Relaxed crystal structures

HfZr2Ga2 (P4/mbm), relaxed in r2SCAN:
{"group": "P4/mbm", "cell": {"a": 7.247, "c": 3.754}, "sites": [["Hf", "2a", 0, 0, 0], ["Zr", "4h", 0.1754, 0.6754, 0.5], ["Ga", "4g", 0.3758, 0.8758, 0]]}

Zr2NbGa2 (P4/mbm), relaxed in r2SCAN:
{"group": "P4/mbm", "cell": {"a": 7.15, "c": 3.702}, "sites": [["Nb", "2a", 0, 0, 0], ["Zr", "4h", 0.1774, 0.6774, 0.5], ["Ga", "4g", 0.3754, 0.8754, 0]]}

ZrTc3Ga2 (P-3m1), relaxed in r2SCAN:
{"group": "P-3m1", "cell": {"a": 4.444, "c": 5.358}, "sites": [["Zr", "1a", 0, 0, 0], ["Tc", "2d", "1/3", "2/3", 0.2025], ["Ga", "2d", "1/3", "2/3", 0.6961], ["Tc", "1b", 0, 0, 0.5]]}

ZrTiGa (P63/mmc), relaxed in PBEsol:
{"group": "P6_3/mmc", "cell": {"a": 4.686, "c": 5.575}, "sites": [["Ti", "2a", 0, 0, 0], ["Ga", "2c", "1/3", "2/3", 0.25], ["Zr", "2d", "1/3", "2/3", 0.75]]}

Zr2Ga (P63/mmc), relaxed in PBEsol:
{"group": "P6_3/mmc", "cell": {"a": 4.819, "c": 5.769}, "sites": [["Zr", "2a", 0, 0, 0], ["Ga", "2c", "1/3", "2/3", 0.25], ["Zr", "2d", "1/3", "2/3", 0.75]]}

Zr3NbGa2 (P-3m1), relaxed in r2SCAN:
{"group": "P-3m1", "cell": {"a": 4.819, "c": 5.71}, "sites": [["Nb", "1a", 0, 0, 0], ["Zr", "1b", 0, 0, 0.5], ["Ga", "2d", "1/3", "2/3", 0.2622], ["Zr", "2d", "1/3", "2/3", 0.7743]]}

ZrMoGa (I4/mmm), relaxed in r2SCAN:
{"group": "I4/mmm", "cell": {"a": 3.804, "c": 14.737}, "sites": [["Mo", "4c", 0, 0.5, 0], ["Zr", "4e", 0, 0, 0.325], ["Ga", "4e", 0, 0, 0.1323]]}

ZrNbGa (I4/mmm), relaxed in PBEsol:
{"group": "I4/mmm", "cell": {"a": 3.823, "c": 15.096}, "sites": [["Nb", "4c", 0, 0.5, 0], ["Zr", "4e", 0, 0, 0.3215], ["Ga", "4e", 0, 0, 0.1347]]}

Zr2TiMoGa2 (Immm), relaxed in r2SCAN:
{"group": "Immm", "cell": {"a": 3.78, "b": 3.81, "c": 15.005}, "sites": [["Ti", "2b", 0, 0.5, 0.5], ["Mo", "2d", 0.5, 0, 0.5], ["Zr", "4i", 0, 0, 0.3226], ["Ga", "4i", 0, 0, 0.1309]]}

Zr7NbGa4 (P-3m1), relaxed in PBEsol:
{"group": "P-3m1", "cell": {"a": 4.799, "c": 11.398}, "sites": [["Nb", "1a", 0, 0, 0], ["Zr", "2c", 0, 0, 0.2426], ["Zr", "1b", 0, 0, 0.5], ["Ga", "2d", "1/3", "2/3", 0.1261], ["Zr", "2d", "1/3", "2/3", 0.3755], ["Ga", "2d", "1/3", "2/3", 0.6285], ["Zr", "2d", "1/3", "2/3", 0.8844]]}

HfZrGa (P63/mmc), relaxed in PBEsol:
{"group": "P6_3/mmc", "cell": {"a": 4.79, "c": 5.762}, "sites": [["Hf", "2a", 0, 0, 0], ["Ga", "2c", "1/3", "2/3", 0.25], ["Zr", "2d", "1/3", "2/3", 0.75]]}

ScZr2NbGa2 (P-3m1), relaxed in r2SCAN:
{"group": "P-3m1", "cell": {"a": 4.792, "c": 5.805}, "sites": [["Nb", "1a", 0, 0, 0], ["Sc", "1b", 0, 0, 0.5], ["Ga", "2d", "1/3", "2/3", 0.2676], ["Zr", "2d", "1/3", "2/3", 0.7852]]}
